Relaxed structures: F-43m AlP(100) on I-4 Cu2ZnSnS4(001)

4 cells of AlP(100) on 2 of Cu2ZnSnS4(001), with [01-1] along [110]; the film is strained by −1.2% and −1.2% in the plane and +1.2% along its normal. The learned potential PET-MAD placed the film on the substrate, for up to three pairs of terminations. DFT then relaxed up to 6 Å on each side of the interface, with the rest of the substrate held and the rest of the film rigid, and the same atoms of each slab alone.

The interface (28 Al, 20 Cu, 28 P, 40 S, 10 Sn and 10 Zn atoms), relaxed in r2SCAN+rVV10:
136
Lattice="5.3958 5.3958 0 -5.3958 5.3958 0 0 0 60.48" pbc="T T F"
Sn -2.011 4.812 7.896
Cu -0.123 2.827 8.815
S 1.45 4.235 9.014
S 3.944 6.588 9.015
S -4.053 4.078 9.116
S -1.204 6.821 9.097
Zn 2.673 2.724 10.186
Cu 0.039 0.102 10.287
Cu -0.026 5.345 10.348
Zn 2.616 7.963 10.271
S 4.023 4.155 11.632
S -1.45 4.073 11.702
S 1.371 6.588 11.721
S -3.949 6.685 11.686
Sn 0.007 2.693 13.028
Sn -0.009 8.102 13.012
Cu -2.689 5.389 13.07
Cu 2.738 5.356 13.064
S -3.968 4.091 14.462
S 1.427 4.091 14.462
S -1.427 6.701 14.462
S 3.968 6.701 14.462
Zn 0 0 15.762
Cu -2.698 2.698 15.762
Cu 2.698 2.698 15.762
Zn 0 5.396 15.762
S 1.305 1.427 17.062
S -1.305 3.968 17.062
S 1.305 6.823 17.062
S -1.305 9.364 17.062
Cu 0 2.698 18.454
Sn -2.698 5.396 18.454
Sn 2.698 5.396 18.454
Cu 0 8.094 18.454
S -1.27 1.393 19.846
S 1.27 4.003 19.846
S -1.27 6.789 19.846
S 1.27 9.399 19.846
Cu 0 0 21.146
Zn -2.698 2.698 21.146
Zn 2.698 2.698 21.146
Cu 0 5.396 21.146
S -1.393 4.125 22.446
S 4.003 4.125 22.446
S -4.003 6.666 22.446
S 1.393 6.666 22.446
Sn 0 2.698 23.839
Cu -2.698 5.396 23.839
Cu 2.698 5.396 23.839
Sn 0 8.094 23.839
S -3.968 4.091 25.231
S 1.427 4.091 25.231
S -1.427 6.701 25.231
S 3.968 6.701 25.231
Zn 0 0 26.531
Cu -2.698 2.698 26.531
Cu 2.698 2.698 26.531
Zn 0 5.396 26.531
S 1.305 1.427 27.831
S -1.305 3.968 27.831
S 1.305 6.823 27.831
S -1.305 9.364 27.831
Cu 0 2.697 29.217
Sn -2.698 5.396 29.232
Sn 2.698 5.396 29.214
Cu 0 8.093 29.212
S -1.275 1.389 30.606
S 1.27 4.009 30.605
S -1.255 6.802 30.613
S 1.251 9.388 30.613
Zn -2.686 2.711 31.898
Zn 2.68 2.688 31.898
Cu 0.012 5.402 31.91
Cu 5.38 5.392 31.91
S -1.39 4.137 33.166
S -4.012 6.659 33.166
S 1.326 6.752 33.262
S -1.334 9.441 33.261
Al 2.693 5.398 34.534
Sn -0.004 2.699 34.56
Cu -2.702 5.397 34.599
Al -0.005 8.096 34.713
P -4.005 4.098 35.885
P -1.401 6.699 35.885
P 1.411 4.128 36.028
P 3.973 6.67 36.028
Al -0.068 5.484 37.345
Al -2.62 8.039 37.336
Al 2.608 8.153 37.338
Al 0.056 10.708 37.343
P 1.344 1.354 38.71
P -1.356 4.046 38.711
P 4.038 4.05 38.745
P 1.345 6.745 38.746
Al -0.006 2.7 40.107
Al -2.704 5.398 40.108
Al 2.692 5.397 40.126
Al -0.007 8.096 40.126
P 1.343 4.048 41.508
P -1.355 6.746 41.508
P 4.041 6.746 41.508
P 1.343 9.444 41.508
Al 2.692 2.7 42.89
Al -0.006 5.397 42.89
Al 5.39 5.397 42.89
Al 2.692 8.095 42.89
P 1.343 1.351 44.273
P -1.355 4.048 44.273
P 4.041 4.048 44.273
P 1.343 6.746 44.273
Al -0.006 2.7 45.656
Al -2.704 5.398 45.656
Al 2.692 5.398 45.656
Al -0.006 8.095 45.656
P 1.343 4.048 47.038
P -1.355 6.746 47.038
P 4.041 6.746 47.038
P 1.343 9.444 47.038
Al -0.003 0.003 48.43
Al 2.693 2.702 48.407
Al -0.003 5.398 48.43
Al 2.693 8.097 48.407
P 1.356 1.365 49.799
P -1.366 4.037 49.796
P 4.03 4.037 49.796
P 1.356 6.761 49.799
Al -0.006 2.703 51.205
Al -2.7 5.399 51.205
Al 2.696 5.399 51.205
Al -0.006 8.098 51.205
P -1.167 1.168 52.632
Al 2.683 2.701 52.624
P -4.244 4.246 52.63
P 1.152 4.246 52.63
P -1.167 6.564 52.632
Al 2.683 8.096 52.624

The strained slab of F-43m AlP(100) alone (28 Al and 28 P atoms), relaxed in r2SCAN+rVV10:
56
Lattice="5.3958 5.3958 0 -5.3958 5.3958 0 0 0 30.24" pbc="T T F"
P -1.177 1.532 6.709
P 1.158 3.866 6.709
P -3.875 4.23 6.71
P -1.54 6.565 6.71
Al 2.688 5.397 7.169
Al -0.01 8.095 7.174
Al 0.11 0.121 8.129
Al 2.568 2.579 8.128
Al -2.588 2.819 8.129
Al -0.13 5.277 8.128
P 4.038 4.047 9.463
P 1.34 6.745 9.463
P 1.34 1.349 9.682
P -1.357 4.047 9.682
Al 2.689 5.396 10.932
Al -0.009 8.094 10.932
Al -0.009 2.697 11.004
Al -2.707 5.395 11.004
P 1.341 4.045 12.359
P -1.356 6.743 12.359
P 4.039 6.743 12.359
P 1.341 9.441 12.359
Al 2.691 2.696 13.742
Al -0.007 5.394 13.742
Al 5.388 5.394 13.742
Al 2.691 8.092 13.742
P 1.341 1.347 15.124
P -1.356 4.045 15.124
P 4.039 4.045 15.124
P 1.341 6.743 15.124
Al -0.007 2.696 16.507
Al -2.705 5.394 16.507
Al 2.691 5.394 16.507
Al -0.007 8.092 16.507
P 1.341 4.045 17.889
P -1.356 6.743 17.889
P 4.039 6.743 17.889
P 1.341 9.441 17.889
Al 2.691 2.698 19.258
Al -0.004 5.395 19.281
Al 5.391 5.395 19.281
Al 2.691 8.094 19.258
P -1.367 4.034 20.647
P 4.028 4.034 20.647
P 1.355 1.362 20.65
P 1.355 6.758 20.65
Al -0.008 2.699 22.056
Al -2.702 5.395 22.056
Al 2.694 5.395 22.056
Al -0.008 8.095 22.056
Al 2.681 2.697 23.475
P 1.15 4.243 23.482
P -1.168 6.561 23.483
P 4.227 6.561 23.483
Al 2.681 8.093 23.475
P 1.151 9.638 23.482

The interface (28 Al, 20 Cu, 28 P, 40 S, 10 Sn and 10 Zn atoms), relaxed in r2SCAN+rVV10:
136
Lattice="5.3958 5.3958 0 -5.3958 5.3958 0 0 0 57.6" pbc="T T F"
Cu 2.668 2.717 6.611
Zn 0.033 10.752 6.783
S -1.291 3.991 7.171
S 1.276 6.786 7.166
S 1.306 1.464 7.566
S -1.312 9.31 7.562
Sn 2.458 5.595 8.748
Cu -0.228 2.874 8.783
Sn -2.445 5.202 8.758
Cu 0.237 7.917 8.78
S -1.304 1.371 10.154
S 1.247 4.002 10.152
S -1.238 6.794 10.158
S 1.303 9.428 10.15
Zn 2.698 2.699 11.432
Cu 5.391 5.397 11.444
Zn -2.701 2.701 11.461
Cu 0.001 5.392 11.475
S -1.393 4.125 12.751
S 4.003 4.125 12.751
S -4.003 6.666 12.751
S 1.393 6.666 12.751
Sn 0 2.698 14.143
Cu -2.698 5.396 14.143
Cu 2.698 5.396 14.143
Sn 0 8.094 14.143
S -3.968 4.091 15.536
S 1.427 4.091 15.536
S -1.427 6.701 15.536
S 3.968 6.701 15.536
Zn 0 0 16.836
Cu -2.698 2.698 16.836
Cu 2.698 2.698 16.836
Zn 0 5.396 16.836
S 1.305 1.427 18.135
S -1.305 3.968 18.135
S 1.305 6.823 18.135
S -1.305 9.364 18.135
Cu 0 2.698 19.528
Sn -2.698 5.396 19.528
Sn 2.698 5.396 19.528
Cu 0 8.094 19.528
S -1.27 1.393 20.92
S 1.27 4.003 20.92
S -1.27 6.789 20.92
S 1.27 9.399 20.92
Cu 0 0 22.22
Zn -2.698 2.698 22.22
Zn 2.698 2.698 22.22
Cu 0 5.396 22.22
S -1.393 4.125 23.52
S 4.003 4.125 23.52
S -4.003 6.666 23.52
S 1.393 6.666 23.52
Sn 0 2.698 24.912
Cu -2.698 5.396 24.912
Cu 2.698 5.396 24.912
Sn 0 8.094 24.912
S -3.968 4.091 26.305
S 1.427 4.091 26.305
S -1.427 6.701 26.305
S 3.968 6.701 26.305
Cu 2.697 2.697 27.58
Zn -0.001 5.395 27.628
Zn 5.395 5.395 27.583
Cu 2.697 8.093 27.623
S 1.28 1.453 28.854
S -1.285 9.34 28.854
S -1.322 3.976 28.951
S 1.318 6.816 28.951
Cu 0.013 2.675 30.307
Sn 2.719 5.332 30.291
Sn -2.725 5.459 30.292
Cu -0.019 8.115 30.308
S -1.283 1.397 31.688
S 1.265 3.973 31.703
S -1.275 6.82 31.703
S 1.273 9.397 31.687
Cu -0.005 5.396 33.031
Al 2.692 2.699 33.051
Al 5.39 5.397 33.057
Zn 2.692 8.095 33.374
P -1.269 4.118 34.332
P 1.256 6.676 34.332
P 1.34 1.354 34.378
P 4.042 4.046 34.378
Al -2.642 5.348 35.745
Al 2.628 5.447 35.747
Al -0.055 2.755 35.758
Al 0.041 8.04 35.756
P 1.352 4.04 37.146
P -4.055 4.056 37.13
P 4.041 6.739 37.132
P -1.366 6.755 37.144
Al 2.691 2.699 38.536
Al -0.008 5.398 38.523
Al 5.389 5.397 38.526
Al 2.69 8.096 38.521
P 1.342 1.35 39.915
P -1.356 4.048 39.915
P 4.04 4.048 39.915
P 1.342 6.746 39.915
Al -0.007 2.699 41.298
Al -2.704 5.397 41.298
Al 2.691 5.397 41.298
Al -0.007 8.095 41.298
P 1.342 4.048 42.68
P -1.356 6.746 42.68
P 4.04 6.746 42.68
P 1.342 9.444 42.68
Al 2.691 2.699 44.063
Al -0.007 5.397 44.063
Al 5.389 5.397 44.063
Al 2.691 8.095 44.063
P 1.342 1.35 45.446
P -1.356 4.048 45.446
P 4.04 4.048 45.446
P 1.342 6.746 45.446
Al -0.004 2.7 46.837
Al -2.703 5.399 46.815
Al 2.692 5.399 46.815
Al -0.004 8.096 46.837
P -4.04 4.063 48.206
P 1.356 4.063 48.206
P -1.367 6.734 48.203
P 4.029 6.734 48.203
Al -2.701 2.7 49.612
Al 2.695 2.7 49.612
Al -0.007 5.4 49.612
Al 5.389 5.4 49.612
P 1.151 1.548 51.038
P -1.168 3.865 51.04
Al -2.714 5.398 51.032
Al 2.682 5.398 51.032
P 1.151 6.943 51.038
P -1.168 9.261 51.04
